Relaxed point defects in LaAuAl6 (P4/mmm)

Each is one defect in a periodic cell, named by the atoms that it adds and removes. Nearby atoms may have rearranged, and its site needn't be the most stable one. Unless it was free, the lattice is the bulk crystal's, which may come from another functional.

One La vacancy (Al36Au6La5), relaxed in r2SCAN:
47
Lattice="-4.3973 -4.3973 8.3099 8.7946 8.7946 0 -13.1919 0 0" pbc="T T T"
La -8.8 0.001 0
La -4.379 4.376 0
La -0.018 4.419 0
La 4.397 4.397 0
La 4.403 8.793 0
Al 2.123 2.136 1.247
Al -6.521 6.658 1.247
Al -6.586 2.195 1.255
Al -2.148 2.157 1.252
Al -2.249 6.638 1.252
Al 2.189 6.6 1.255
Al -6.596 0 2.735
Al -8.828 2.178 2.682
Al -4.366 2.205 2.723
Al -6.569 4.427 2.69
Al -2.199 4.397 2.714
Al 2.172 4.368 2.69
Al -0.032 6.59 2.723
Al 4.431 6.617 2.682
Al -11.046 -0.009 2.759
Al -2.146 0.009 2.759
Al -0.011 2.154 2.77
Al -4.386 6.641 2.77
Au 4.397 4.397 4.047
Au -8.801 0.004 4.149
Au -4.391 -0.004 4.149
Au -4.403 4.401 4.161
Au 0.006 4.393 4.161
Au 0 0 4.263
Al -4.409 -2.243 5.54
Al -8.783 2.243 5.54
Al -13.225 -2.22 5.627
Al -8.763 -2.193 5.587
Al -10.967 0.03 5.62
Al -6.596 0 5.596
Al -2.225 -0.03 5.62
Al -4.429 2.193 5.587
Al 0.033 2.22 5.627
Al -6.649 4.389 5.55
Al -2.199 4.397 5.575
Al 2.252 4.406 5.55
Al -2.274 -2.261 7.063
Al -10.984 -2.202 7.055
Al -6.546 -2.24 7.057
Al -6.646 2.24 7.057
Al -2.208 2.202 7.055
Al -10.918 2.261 7.063

One Au vacancy (Al36Au5La6), relaxed in r2SCAN:
47
Lattice="-4.3973 -4.3973 8.3099 8.7946 8.7946 0 -13.1919 0 0" pbc="T T T"
La 0 0 0.016
La -4.399 4.403 0.026
La 0.002 4.392 0.026
Al -6.603 2.2 1.238
Al 2.206 6.594 1.238
Al -11.005 2.183 1.273
Al -2.182 2.174 1.299
Al -2.216 6.62 1.299
Al 6.607 6.612 1.273
Al -6.596 0 2.716
Al -8.793 2.188 2.729
Al -4.411 2.21 2.728
Al -6.597 4.396 2.725
Al -2.199 4.397 2.737
Al 2.2 4.398 2.725
Al 0.014 6.585 2.728
Al 4.395 6.606 2.729
Al -11.124 0.01 2.809
Al -2.068 -0.01 2.809
Al 0.009 2.049 2.806
Al -4.406 6.746 2.806
Au -8.796 -0.014 4.155
Au -4.396 0.014 4.155
Au -4.407 4.429 4.155
Au 0.009 4.365 4.155
Au 4.397 4.397 4.155
Al -13.201 -2.049 5.503
Al -11.124 0.01 5.501
Al -2.068 -0.01 5.501
Al 0.009 2.049 5.503
Al -8.781 -2.21 5.582
Al -4.399 -2.188 5.581
Al -6.596 0 5.594
Al -8.793 2.188 5.581
Al -4.411 2.21 5.582
Al -6.597 4.396 5.585
Al -2.199 4.397 5.573
Al 2.2 4.398 5.585
Al -11.01 -2.174 7.011
Al -2.187 -2.183 7.037
Al -11.005 2.183 7.037
Al -2.182 2.174 7.011
Al -6.589 -2.2 7.072
Al -6.603 2.2 7.072
La 0 0 8.294
La -4.399 4.403 8.284
La 0.002 4.392 8.284

One Al vacancy (Al35Au6La6), relaxed in r2SCAN:
47
Lattice="-4.3973 -4.3973 8.3099 8.7946 8.7946 0 -13.1919 0 0" pbc="T T T"
La -8.796 0.01 0.01
La -4.386 0.019 0.012
La -8.806 4.379 0.012
La -4.396 4.388 0.01
La 0.009 4.439 0.011
La -4.407 8.753 0.011
Al -6.596 2.199 1.27
Al -6.6 6.579 1.252
Al -2.199 6.596 1.252
Al 2.203 6.613 1.252
Al -1.959 2.196 1.367
Al 1.959 2.202 1.367
Al -11.045 -0.002 2.745
Al -6.592 0.014 2.737
Al -2.15 -0.016 2.747
Al -8.869 2.213 2.691
Al -4.322 2.184 2.691
Al -6.6 4.384 2.737
Al -2.146 4.399 2.745
Al 2.15 4.413 2.747
Al -4.392 6.575 2.732
Al -0.005 6.617 2.732
Al 4.397 6.596 2.732
Au -8.797 0.028 4.146
Au -4.395 4.37 4.146
Au -13.195 -0.081 4.192
Au -4.389 -0.008 4.152
Au 4.389 4.405 4.152
Au 0.003 4.478 4.192
Al 0 2.199 5.396
Al -13.217 -2.246 5.609
Al -8.77 -2.151 5.609
Al -4.397 -2.199 5.602
Al -11.005 0.01 5.569
Al -6.593 -0.025 5.587
Al -2.186 -0.013 5.586
Al -8.819 2.211 5.579
Al -4.373 2.186 5.579
Al -6.599 4.423 5.587
Al -2.187 4.387 5.569
Al 2.186 4.41 5.586
Al -6.596 2.199 7.041
Al -2.143 2.204 7.044
Al 2.143 2.194 7.044
Al -10.993 -2.199 7.058
Al -6.588 -2.199 7.134
Al -2.206 -2.199 7.134
